Relaxed structures from a DFT study of interstitial H near the interface of amorphous Al2O3 on amorphous In3GaZn2O8

They can include metastable forms and reference structures, such as a clean host or a free molecule. Learned potentials proposed many of the starting structures, and made any amorphous part.

A periodic cell (Al52Ga10HIn30O158Zn20, charge +1), relaxed in r2SCAN:
271
Lattice="11 0 0 0 11 0 0 0 26.1985" pbc="T T T"
O 7.538 9.475 0.249
O 0.327 10.066 0.207
In 8.241 3.522 0.397
In 2.553 3.745 0.642
O 5.538 7.157 0.619
Zn 6.933 0.24 0.81
Zn 3.594 0.337 0.771
O 9.218 5.186 1.012
Ga 5.729 5.271 1.048
In 3.462 7.45 1.105
In 9.393 9.104 1.08
O 5.977 3.198 1.155
O 1.31 7.732 1.163
O 3.852 5.213 1.423
In 0.086 6.026 1.414
Zn 0.047 2.422 1.62
O 9.18 2.237 1.711
O 3.271 9.673 1.738
O 3.296 2.033 1.917
Zn 1.334 9.711 1.955
O 1.036 3.979 2.268
O 5.852 0.108 2.437
O 9.442 7.491 2.415
O 0.863 0.79 2.562
O 8.855 10.514 2.58
Zn 8.456 5.727 2.719
In 5.336 2.121 2.793
O 6.52 5.63 2.764
O 3.938 7.259 3.167
Zn 4.125 5.179 3.421
Ga 10.329 0.095 3.506
Ga 2.342 1.53 3.471
Zn 8.871 2.723 3.534
O 0.566 6.505 3.623
O 0.244 9.438 3.636
In 4.288 9.451 3.564
O 7.163 1.961 3.946
O 9.439 4.501 4.018
Ga 10.195 7.734 4.123
In 7.27 10.693 4.149
O 4.705 3.514 4.222
O 6.15 8.922 4.231
O 3.545 0.358 4.286
In 0.645 4.429 4.318
Zn 2.311 7.114 4.282
O 10.042 1.497 4.616
In 6.414 6.881 4.574
O 2.654 5.282 4.83
O 1.771 2.566 4.888
O 8.541 7.122 5.021
O 2.951 8.701 5.226
Zn 1.188 9.486 5.365
In 6.327 2.868 5.634
O 8.84 10.153 5.588
O 6.854 4.979 5.694
O 10.852 8.094 5.91
Zn 4.327 0.487 6.044
O 6.359 0.489 6.004
In 8.959 4.995 6.06
In 3.159 3.86 6.167
O 0.103 4.819 6.321
O 5.167 6.91 6.278
In 9.156 1.033 6.48
Zn 1.185 1.568 6.518
O 4.532 2.358 6.63
O 8.146 2.944 6.768
In 8.875 8.401 6.846
O 1.224 10.636 6.864
Zn 0.391 6.55 7.06
In 3.872 8.219 7.113
Zn 5.865 5.457 7.327
O 10.634 1.899 7.557
O 4.317 10.274 7.614
O 2.128 2.838 7.73
O 9.361 6.426 7.665
O 1.776 7.735 7.888
O 7.165 8.739 8.001
In 6.438 10.756 8.019
O 4.172 4.706 8.092
Ga 0.911 9.444 8.197
O 8.356 0.546 8.406
In 4.008 2.546 8.702
O 10.161 9.144 8.799
In 7.79 2.763 8.861
O 6.825 4.823 8.945
O 5.951 1.694 8.97
In 0.389 3.032 9.07
O 4.356 7.969 9.222
Zn 8.646 5.587 9.254
O 9.464 3.852 9.716
Zn 2.266 7.493 9.839
O 1.787 9.66 9.822
In 3.913 10.098 9.791
In 6.548 8.085 9.879
O 3.24 1.089 9.999
In 4.793 5.235 10.053
In 9.289 0.076 10.179
Ga 10.138 8.03 10.341
O 6.036 10.115 10.252
O 10.844 1.388 10.434
O 1.796 3.729 10.426
O 8.491 7.159 10.448
Zn 1.475 0.447 10.634
O 4.616 3.276 10.737
O 0.525 6.906 10.659
O 7.98 1.69 10.897
Zn 5.997 1.826 10.989
O 3.188 6.313 11.117
O 5.997 6.483 11.214
O 9.833 9.499 11.52
Ga 2.983 2.726 11.55
In 9.304 2.959 11.844
In 1.425 5.302 11.89
O 3.703 9.488 11.905
Zn 7.864 6.315 12.191
O 2.144 1.222 12.336
In 4.473 7.476 12.35
Zn 5.604 10.32 12.343
O 10.803 4.112 12.533
O 5.411 1.147 12.679
O 7.939 4.452 12.684
O 6.221 8.588 12.744
O 2.868 4.026 12.862
O 10.075 1.409 13.286
Ga 9.899 8.921 13.288
O 8.669 7.538 13.521
In 2.421 9.552 13.516
Ga 0.889 1.452 13.613
O 0.62 8.387 13.719
O 3.372 7.719 14.051
O 0.996 5.653 14.163
Ga 5.961 1.745 14.324
O 5.632 3.643 14.302
Al 7.391 4.082 14.318
Al 10.996 4.236 14.267
Zn 3.823 4.258 14.42
O 7.716 2.311 14.617
In 7.146 8.628 14.587
O 1.316 10.926 14.594
O 0.96 2.855 14.777
O 9.36 9.908 14.79
O 6.278 10.55 14.852
Al 0.737 7.138 14.98
In 9.303 1.101 15.217
O 9.519 4.423 15.241
O 7.241 5.61 15.347
O 3.394 9.735 15.675
O 4.033 5.792 15.837
O 4.903 1.448 15.883
O 10.178 7.274 15.874
Al 3.688 7.649 15.851
O 5.604 7.719 15.916
Al 8.922 5.979 15.969
Al 4.938 10.665 15.966
O 1.95 7.053 16.236
O 2.992 3.576 16.29
Al 9.729 8.998 16.334
Al 1.844 10.568 16.287
Al 5.741 5.842 16.389
H 7.511 10.787 16.508
Al 1.259 2.68 16.569
Al 2.351 5.272 16.646
O 8.037 8.461 16.611
O 10.451 2.071 16.74
O 8.287 0.192 16.928
O 2.102 1.169 16.885
O 0.319 9.719 16.897
Al 4.489 2.843 16.953
O 0.653 4.391 16.993
O 5.699 4.153 17.204
Al 9.769 3.65 17.267
Al 6.49 8.295 17.492
O 5.415 9.857 17.455
O 8.827 5.198 17.572
O 8.017 2.848 17.734
O 6.546 6.433 17.945
O 3.833 7.768 17.858
Al 7.233 4.407 18.102
O 2.586 10.245 18.18
Al 7.927 1.226 18.368
O 2.529 5.346 18.409
O 4.191 2.043 18.473
Al 4.056 9.377 18.468
Al 2.523 1.153 18.74
O 1.426 2.629 18.742
Al 0.817 9.649 18.662
Al 1.08 4.425 19.049
Al 2.676 6.982 18.953
O 10.182 3.543 19.105
O 6.482 0.615 19.168
O 1.31 8.042 19.172
O 6.78 8.57 19.243
O 10.126 9.147 19.244
O 9.319 0.945 19.423
O 0.018 5.808 19.422
O 0.805 0.262 19.509
Al 10.867 1.909 19.492
Al 7.166 6.824 19.67
O 7.454 4.751 19.844
Al 9.403 5.072 19.895
Al 10.622 7.481 19.901
Al 5.074 1.563 19.97
O 8.882 6.844 19.999
O 4.503 9.373 20.198
Al 6.366 10.019 20.306
Al 9.451 10.391 20.272
O 3.333 0.895 20.407
O 3.405 6.816 20.548
O 1.809 4.347 20.871
O 5.902 6.418 20.867
O 5.892 2.857 20.968
O 7.954 10.222 21.084
O 0.434 1.945 21.23
Al 6.105 4.661 21.313
Al 4.804 7.782 21.337
O 5.549 0.389 21.386
Al 0.94 0.234 21.45
O 2.049 9.854 21.538
Al 3.768 10.509 21.514
O 9.8 4.669 21.588
Al 2.909 5.525 21.633
O 0.101 7.474 21.615
O 10.405 10.434 21.726
O 6.146 8.805 21.991
Al 1.346 3.134 22.07
O 4.328 4.601 22.196
Al 6.486 1.704 22.31
Al 1.661 8.184 22.386
Al 0.062 5.787 22.496
O 3.584 8.3 22.598
O 8.148 2.306 22.684
Al 7.529 9.593 22.677
O 7.151 4.87 22.819
O 1.839 6.329 22.783
O 2.732 2.445 22.997
Al 8.797 4.12 22.955
O 0.592 4.07 23.312
O 3.952 10.943 23.308
O 0.991 0.454 23.42
Al 10.426 10.023 23.426
Al 4.114 3.427 23.51
O 8.956 8.92 23.48
O 6.994 0.1 23.573
O 5.557 2.41 23.687
O 9.767 5.899 23.744
Al 2.619 0.895 23.884
O 0.717 8.831 23.862
O 4.965 6.445 24.065
Al 6.513 5.768 24.229
Al 4.097 7.91 24.223
Al 8.526 1.53 24.261
Al 9.205 7.389 24.417
Al 5.381 10.808 24.363
O 9.809 0.338 24.566
O 9.313 3.372 24.593
O 7.509 7.123 24.842
O 5.336 9.104 24.833
Al 0.045 3.856 24.954
O 3.975 3.395 25.296
Al 0.502 0.612 25.366
O 2.77 8.034 25.355
O 2.319 0.625 25.559
Al 5.66 2.598 25.59
O 6.553 4.606 25.57
Al 0.98 8.408 25.624
O 7.435 1.793 25.653
O 5.163 0.774 25.84
O 10.229 7.76 25.8
Al 6.507 8.215 25.834
O 0.432 2.339 25.857
O 0.993 4.958 25.961

A periodic cell (Al52Ga10HIn30O158Zn20, charge +1), relaxed in r2SCAN:
271
Lattice="11 0 0 0 11 0 0 0 26.1985" pbc="T T T"
O 7.54 9.473 0.249
O 0.324 10.059 0.213
In 8.222 3.524 0.425
O 5.524 7.156 0.596
In 2.552 3.748 0.66
Zn 6.949 0.237 0.832
Zn 3.595 0.339 0.79
O 9.219 5.188 1.006
Ga 5.723 5.276 1.051
In 3.459 7.459 1.107
In 9.393 9.1 1.092
O 5.982 3.201 1.163
O 1.312 7.728 1.157
O 3.849 5.221 1.422
In 0.089 6.024 1.44
Zn 0.042 2.425 1.647
O 9.176 2.24 1.72
O 3.269 9.671 1.744
O 3.292 2.04 1.917
Zn 1.335 9.71 1.964
O 1.032 3.986 2.279
O 5.849 0.116 2.436
O 9.451 7.487 2.418
O 0.863 0.788 2.562
O 8.85 10.524 2.57
Zn 8.456 5.731 2.721
In 5.33 2.123 2.806
O 6.524 5.647 2.753
O 3.938 7.265 3.167
Zn 4.128 5.198 3.423
Ga 10.323 0.092 3.512
Ga 2.338 1.537 3.472
Zn 8.871 2.737 3.545
O 0.574 6.515 3.629
O 0.242 9.439 3.634
In 4.287 9.459 3.575
O 7.163 1.973 3.943
O 9.443 4.516 4.019
Ga 10.196 7.738 4.132
O 4.713 3.536 4.212
O 6.16 8.924 4.203
In 7.266 10.702 4.153
O 3.558 0.379 4.275
In 0.651 4.44 4.332
Zn 2.318 7.128 4.301
O 10.051 1.509 4.604
In 6.418 6.894 4.58
O 2.658 5.296 4.83
O 1.776 2.582 4.88
O 8.544 7.136 5.023
O 2.961 8.722 5.227
Zn 1.19 9.488 5.37
In 6.328 2.885 5.632
O 8.854 10.164 5.566
O 6.852 5.003 5.689
O 10.854 8.105 5.911
Zn 4.316 0.508 6.049
O 6.349 0.488 5.987
In 8.961 5.013 6.065
In 3.168 3.887 6.175
O 0.108 4.839 6.328
O 5.173 6.952 6.289
In 9.168 1.045 6.468
Zn 1.198 1.578 6.505
O 4.534 2.38 6.617
O 8.157 2.96 6.74
In 8.879 8.422 6.853
O 1.233 10.651 6.855
Zn 0.398 6.572 7.072
In 3.893 8.273 7.138
Zn 5.866 5.489 7.326
O 10.646 1.908 7.543
O 4.299 10.319 7.626
O 2.136 2.844 7.71
O 9.372 6.449 7.662
O 1.797 7.767 7.874
O 7.179 8.752 8.022
In 6.429 10.766 8.008
O 4.182 4.727 8.086
Ga 0.945 9.477 8.209
O 8.356 0.556 8.369
In 4.002 2.567 8.699
In 7.785 2.772 8.835
O 10.187 9.182 8.804
O 5.948 1.719 8.913
O 6.843 4.824 8.92
In 0.401 3.04 9.056
Zn 8.645 5.61 9.246
O 4.369 8.058 9.265
O 9.466 3.859 9.661
Zn 2.316 7.513 9.812
O 1.815 9.682 9.836
In 3.947 10.145 9.871
O 3.238 1.121 10.021
In 6.577 8.186 9.951
In 9.285 0.064 10.141
In 4.858 5.202 10.059
O 6.066 10.23 10.22
Ga 10.178 8.053 10.337
O 10.826 1.395 10.421
O 1.856 3.729 10.363
O 8.527 7.196 10.428
Zn 1.461 0.448 10.649
O 0.565 6.921 10.612
O 4.652 3.253 10.727
Zn 5.986 1.682 10.926
O 7.971 1.666 10.855
O 3.234 6.309 11.06
O 6.036 6.498 11.176
Ga 3.003 2.71 11.531
O 9.858 9.513 11.522
In 9.309 2.942 11.756
In 1.468 5.307 11.807
O 3.735 9.564 12.009
Zn 7.896 6.336 12.134
O 2.09 1.256 12.324
In 4.49 7.509 12.286
O 10.861 4.05 12.379
O 7.964 4.46 12.562
O 5.357 1.253 12.7
O 6.266 8.595 12.651
Zn 5.548 10.37 12.725
O 2.886 4.034 12.826
O 9.979 1.428 13.301
Ga 9.917 8.941 13.29
O 8.704 7.528 13.517
Ga 0.807 1.433 13.577
In 2.455 9.52 13.643
O 0.628 8.402 13.738
O 0.968 5.672 14.014
O 3.404 7.583 13.999
Al 10.977 4.253 14.099
Ga 5.884 2.056 14.235
O 5.684 3.897 14.196
Al 7.535 4.213 14.25
Zn 3.858 4.501 14.299
In 7.124 8.521 14.556
O 1.285 10.978 14.61
O 7.662 2.458 14.737
O 0.925 2.889 14.689
O 6.351 10.473 14.657
O 9.394 9.908 14.817
O 9.46 4.555 14.948
Al 0.771 7.1 14.936
In 9.165 1.052 15.21
O 7.248 5.713 15.293
O 3.057 9.423 15.732
O 4.027 5.774 15.84
Al 3.631 7.669 15.834
Al 8.937 6.005 15.864
O 10.224 7.245 15.859
O 5.609 7.687 15.928
O 5.233 1.573 15.97
O 1.928 6.919 16.23
Al 6.124 0.044 16.278
O 2.991 3.521 16.283
Al 5.742 5.862 16.325
Al 9.763 8.942 16.303
Al 1.794 10.536 16.296
Al 1.258 2.66 16.421
O 8.075 8.423 16.611
O 10.351 2.137 16.666
Al 2.388 5.218 16.661
O 7.814 0.366 16.808
H 7.422 2.631 16.839
O 1.996 1.16 16.936
Al 4.497 2.867 16.986
O 0.682 4.352 16.965
O 0.258 9.727 16.963
O 5.691 4.206 17.176
Al 9.999 3.741 17.33
O 8.819 5.079 17.412
O 5.488 9.838 17.385
Al 6.523 8.27 17.481
O 7.698 2.775 17.767
O 6.612 6.393 17.948
O 3.873 7.764 17.865
Al 7.194 4.543 18.103
O 2.566 10.258 18.239
Al 4.078 9.424 18.348
Al 7.852 1.099 18.404
O 2.607 5.318 18.429
O 4.153 2.056 18.499
Al 0.819 9.616 18.701
Al 2.468 1.147 18.766
O 1.368 2.642 18.877
Al 2.739 6.981 18.954
O 9.954 3.424 19.112
O 1.308 7.962 19.135
O 6.393 0.554 19.197
Al 1.285 4.407 19.209
O 6.813 8.548 19.243
O 10.152 9.074 19.318
O 9.278 0.85 19.381
O 0.044 5.653 19.445
O 0.758 0.252 19.548
Al 10.804 1.886 19.543
Al 7.2 6.828 19.691
O 7.468 4.715 19.85
Al 10.665 7.387 19.887
Al 5.018 1.546 20.011
Al 9.407 4.971 19.968
O 8.927 6.756 19.965
O 4.498 9.365 20.145
Al 6.33 9.982 20.327
Al 9.445 10.324 20.297
O 3.29 0.89 20.445
O 3.41 6.785 20.574
O 5.915 6.397 20.857
O 5.886 2.832 20.983
O 1.881 4.33 20.962
O 7.931 10.217 21.089
O 0.38 1.944 21.283
Al 6.107 4.637 21.329
Al 4.806 7.772 21.315
O 5.516 0.368 21.417
Al 0.917 0.226 21.474
O 2.009 9.825 21.524
Al 3.74 10.464 21.515
O 9.824 4.614 21.643
O 0.13 7.398 21.605
Al 2.951 5.537 21.727
O 10.377 10.433 21.757
O 6.146 8.787 21.967
Al 1.339 3.102 22.126
O 4.357 4.579 22.236
Al 6.48 1.672 22.329
Al 1.652 8.176 22.396
Al 0.083 5.765 22.556
O 3.59 8.327 22.574
O 8.138 2.297 22.705
Al 7.514 9.586 22.686
O 7.155 4.866 22.826
O 1.863 6.338 22.85
O 2.731 2.42 23.024
Al 8.785 4.1 22.993
O 3.93 10.912 23.321
O 0.986 0.436 23.43
O 0.618 4.073 23.359
Al 4.118 3.393 23.535
O 8.942 8.91 23.486
Al 10.411 10.018 23.453
O 6.985 0.091 23.576
O 5.553 2.375 23.705
O 9.764 5.894 23.765
Al 2.612 0.868 23.905
O 0.698 8.814 23.86
O 4.961 6.47 24.016
Al 6.495 5.771 24.229
Al 4.097 7.934 24.211
Al 8.528 1.531 24.285
Al 9.195 7.384 24.434
Al 5.37 10.817 24.37
O 9.805 0.335 24.589
O 9.315 3.361 24.612
O 7.498 7.119 24.844
O 5.347 9.108 24.82
Al 0.04 3.854 24.994
O 3.976 3.389 25.312
O 2.773 8.055 25.346
Al 0.497 0.608 25.397
O 2.312 0.616 25.578
Al 5.656 2.587 25.611
O 6.537 4.606 25.565
Al 0.977 8.403 25.629
O 7.432 1.788 25.668
O 10.223 7.764 25.805
Al 6.505 8.22 25.835
O 5.156 0.77 25.852
O 0.43 2.335 25.879
O 0.993 4.962 25.98

A periodic cell (Al52Ga10HIn30O158Zn20, charge -1), relaxed in r2SCAN:
271
Lattice="11 0 0 0 11 0 0 0 26.1985" pbc="T T T"
O 7.527 9.481 0.248
O 0.31 10.068 0.202
In 8.237 3.526 0.381
O 5.534 7.175 0.638
In 2.54 3.758 0.653
Zn 6.915 0.246 0.806
Zn 3.574 0.349 0.772
O 9.207 5.189 1.018
Ga 5.722 5.281 1.059
In 3.452 7.462 1.108
In 9.381 9.101 1.083
O 5.949 3.201 1.154
O 1.296 7.738 1.155
O 3.842 5.229 1.424
In 0.075 6.031 1.419
Zn 0.031 2.415 1.629
O 9.16 2.247 1.707
O 3.262 9.682 1.738
O 3.281 2.042 1.916
Zn 1.326 9.718 1.954
O 1.024 3.978 2.263
O 5.845 0.113 2.429
O 9.447 7.49 2.416
O 0.857 0.79 2.562
O 8.855 10.514 2.576
Zn 8.458 5.719 2.737
In 5.327 2.122 2.8
O 6.521 5.642 2.764
O 3.919 7.275 3.165
Zn 4.139 5.203 3.433
Ga 10.325 0.083 3.52
Ga 2.334 1.54 3.476
Zn 8.862 2.731 3.537
O 0.578 6.511 3.61
O 0.254 9.439 3.64
In 4.285 9.458 3.569
O 7.157 1.967 3.94
O 9.446 4.502 4.026
Ga 10.203 7.732 4.13
O 4.724 3.535 4.203
O 6.161 8.92 4.195
In 7.274 10.7 4.156
O 3.548 0.373 4.274
In 0.66 4.437 4.315
Zn 2.312 7.127 4.312
O 10.041 1.505 4.595
In 6.447 6.893 4.591
O 2.67 5.292 4.83
O 1.776 2.584 4.886
O 8.56 7.139 5.023
O 2.955 8.727 5.231
Zn 1.19 9.499 5.393
In 6.319 2.881 5.635
O 8.864 10.164 5.577
O 6.88 4.998 5.684
O 10.87 8.095 5.903
Zn 4.319 0.497 6.049
O 6.344 0.472 5.974
In 8.986 4.963 6.093
In 3.146 3.905 6.221
O 0.141 4.863 6.296
O 5.161 6.917 6.262
In 9.205 1.044 6.487
Zn 1.192 1.608 6.542
O 4.519 2.373 6.601
O 8.13 2.937 6.746
In 8.913 8.406 6.872
O 1.14 10.674 6.877
Zn 0.408 6.572 7.085
In 3.909 8.249 7.133
Zn 5.893 5.482 7.324
O 10.615 2.118 7.458
O 4.318 10.291 7.605
O 9.386 6.411 7.666
O 2.149 2.828 7.753
O 1.818 7.757 7.863
O 7.186 8.717 7.996
In 6.469 10.744 7.987
O 4.199 4.713 8.069
Ga 0.954 9.466 8.229
O 8.408 0.522 8.378
In 4.03 2.534 8.702
O 10.206 9.109 8.784
O 5.992 1.7 8.878
In 7.826 2.766 8.866
O 6.861 4.823 8.911
In 0.388 3.005 9.143
O 4.415 8.021 9.238
Zn 8.679 5.583 9.286
O 9.463 3.839 9.727
Zn 2.315 7.494 9.82
O 1.86 9.616 9.836
In 3.997 10.084 9.865
O 3.324 1.054 10.003
In 6.61 8.16 9.95
In 4.87 5.187 10.053
In 9.303 0.068 10.191
O 6.12 10.218 10.181
O 10.952 1.239 10.253
O 1.897 3.704 10.388
O 8.539 7.186 10.436
Ga 10.194 8.03 10.355
O 0.564 6.873 10.599
Zn 1.57 0.397 10.682
O 4.694 3.228 10.699
Zn 5.992 1.541 10.884
O 7.992 1.653 10.856
O 3.24 6.289 11.044
O 6.048 6.481 11.157
O 9.91 9.511 11.511
Ga 3.077 2.72 11.569
In 1.472 5.266 11.821
In 9.119 2.92 12.048
O 3.75 9.516 11.987
Zn 7.92 6.372 12.197
O 2.148 1.283 12.319
In 4.514 7.457 12.297
O 10.859 3.949 12.402
O 5.245 1.206 12.634
O 7.924 4.556 12.693
O 6.275 8.561 12.656
O 2.974 4.058 12.841
Zn 5.527 10.325 12.797
O 10.081 1.295 13.245
Ga 9.953 9.013 13.31
O 8.742 7.618 13.481
Ga 0.872 1.448 13.591
In 2.485 9.479 13.646
O 0.639 8.404 13.76
O 7.764 2.27 13.982
O 0.999 5.701 13.956
O 3.446 7.582 14.003
Ga 5.916 2.042 14.108
Al 0.026 4.275 14.112
O 5.753 3.861 14.361
Al 7.627 4.152 14.442
Zn 3.887 4.401 14.405
In 7.154 8.465 14.583
O 6.384 10.43 14.644
O 1.356 10.967 14.569
O 0.903 2.884 14.733
O 9.419 9.945 14.841
O 9.536 4.673 14.905
Al 0.758 7.088 14.953
In 9.095 1.09 15.145
O 7.314 5.787 15.362
O 3.092 9.426 15.731
Al 3.657 7.669 15.848
O 5.281 1.568 15.861
O 4.078 5.811 15.869
O 10.22 7.265 15.903
O 5.631 7.72 15.95
H 8.06 3.321 16.022
Al 9.002 5.954 16.001
Al 6.139 0.056 16.246
O 3.089 3.533 16.198
O 1.953 6.917 16.208
Al 9.773 8.976 16.324
Al 1.829 10.557 16.264
Al 5.789 5.884 16.368
Al 1.139 2.687 16.501
O 10.306 2.081 16.687
Al 2.453 5.206 16.666
O 8.082 8.524 16.663
O 7.786 0.48 16.792
O 1.997 1.19 16.875
Al 4.575 2.862 16.903
O 0.295 9.75 16.934
O 0.803 4.393 16.982
O 5.681 4.229 17.231
Al 9.304 3.372 17.367
O 5.495 9.874 17.385
Al 6.53 8.304 17.507
O 8.789 5.101 17.573
O 3.861 7.796 17.874
O 6.578 6.443 17.992
O 7.77 2.843 18.238
Al 7.121 4.5 18.206
O 2.587 10.309 18.214
Al 4.083 9.452 18.342
Al 7.807 1.146 18.43
O 4.205 2.031 18.412
O 2.595 5.331 18.442
Al 2.516 1.184 18.687
Al 0.824 9.655 18.665
O 1.39 2.612 18.804
Al 1.059 4.419 18.909
Al 2.703 6.993 18.932
O 10.111 3.489 19.082
O 1.314 8.03 19.141
O 6.375 0.533 19.222
O 6.784 8.582 19.277
O 10.136 9.116 19.261
O 9.288 0.858 19.362
O 0.008 5.776 19.377
O 0.76 0.244 19.549
Al 10.834 1.889 19.509
Al 7.173 6.851 19.724
O 7.411 4.856 19.932
Al 9.404 5.055 19.871
Al 10.645 7.457 19.869
Al 5.029 1.588 19.962
O 8.904 6.843 19.995
O 4.481 9.418 20.162
Al 6.322 10.013 20.341
Al 9.438 10.345 20.27
O 3.309 0.952 20.397
O 3.37 6.845 20.561
O 1.776 4.368 20.891
O 5.873 6.478 20.916
O 5.85 2.899 20.955
O 7.932 10.236 21.098
O 0.376 1.934 21.264
Al 6.077 4.711 21.332
Al 4.755 7.833 21.31
Al 0.904 0.226 21.437
O 5.51 0.436 21.436
Al 3.746 10.561 21.486
O 9.789 4.66 21.578
Al 2.881 5.536 21.628
O 0.125 7.45 21.587
O 2.042 9.873 21.552
O 10.379 10.415 21.736
O 6.099 8.86 22.003
Al 1.317 3.138 22.054
O 4.305 4.625 22.215
Al 6.439 1.766 22.288
Al 1.657 8.177 22.383
Al 0.066 5.772 22.48
O 3.563 8.296 22.609
O 8.111 2.313 22.683
Al 7.512 9.609 22.685
O 7.132 4.88 22.838
O 1.834 6.328 22.814
O 2.7 2.441 23
Al 8.782 4.126 22.95
O 0.572 4.062 23.317
O 3.918 10.941 23.314
O 0.952 0.435 23.448
Al 10.414 10.024 23.434
Al 4.075 3.437 23.513
O 8.936 8.919 23.48
O 7 0.104 23.613
O 5.53 2.431 23.691
O 9.76 5.912 23.722
Al 2.585 0.89 23.887
O 0.694 8.815 23.858
O 4.946 6.446 24.123
Al 8.449 1.476 24.242
Al 6.497 5.773 24.246
Al 4.082 7.915 24.227
Al 9.195 7.39 24.41
Al 5.357 10.814 24.352
O 9.769 0.331 24.573
O 9.286 3.392 24.59
O 7.499 7.128 24.847
O 5.324 9.111 24.833
Al 0.02 3.854 24.954
O 3.95 3.406 25.3
Al 0.47 0.618 25.365
O 2.759 8.055 25.36
O 2.293 0.645 25.568
Al 5.633 2.606 25.597
O 6.545 4.616 25.585
Al 0.964 8.409 25.621
O 7.407 1.8 25.657
O 5.137 0.78 25.831
O 10.212 7.761 25.798
Al 6.493 8.222 25.835
O 0.391 2.339 25.861
O 0.973 4.957 25.961
